Relaxed crystal structures

CaCuH3 (Pm-3m), relaxed in r2SCAN:
{"group": "Pm-3m", "cell": {"a": 3.593}, "sites": [["Ca", "1a", 0, 0, 0], ["Cu", "1b", 0.5, 0.5, 0.5], ["H", "3c", 0, 0.5, 0.5]]}

ScZrH3 (P4/nmm), relaxed in r2SCAN:
{"group": "P4/nmm", "origin": 1, "cell": {"a": 3.356, "c": 9.521}, "sites": [["Sc", "2c", 0, 0.5, 0.1257], ["Zr", "2c", 0, 0.5, 0.6171], ["H", "2a", 0, 0, 0], ["H", "4f", 0, 0, 0.2508]]}

LiCuH3 (Pm-3m), relaxed in r2SCAN:
{"group": "Pm-3m", "cell": {"a": 3.337}, "sites": [["Li", "1a", 0, 0, 0], ["Cu", "1b", 0.5, 0.5, 0.5], ["H", "3c", 0, 0.5, 0.5]]}

LiPdH3 (P6/mmm), relaxed in r2SCAN:
{"group": "P6/mmm", "cell": {"a": 6.618, "c": 3.675}, "sites": [["Li", "2c", "1/3", "2/3", 0], ["Li", "1b", 0, 0, 0.5], ["Pd", "3g", 0.5, 0, 0.5], ["H", "3f", 0.5, 0, 0], ["H", "6m", 0.2013, 0.4026, 0.5]]}

ScZrH3 (R-3m), relaxed in r2SCAN:
{"group": "R-3m", "cell": {"a": 3.331, "c": 33.168}, "sites": [["Zr", "6c", 0, 0, 0.127], ["Sc", "6c", 0, 0, 0.2926], ["H", "6c", 0, 0, 0.3542], ["H", "6c", 0, 0, 0.2295], ["H", "6c", 0, 0, 0.0639]]}
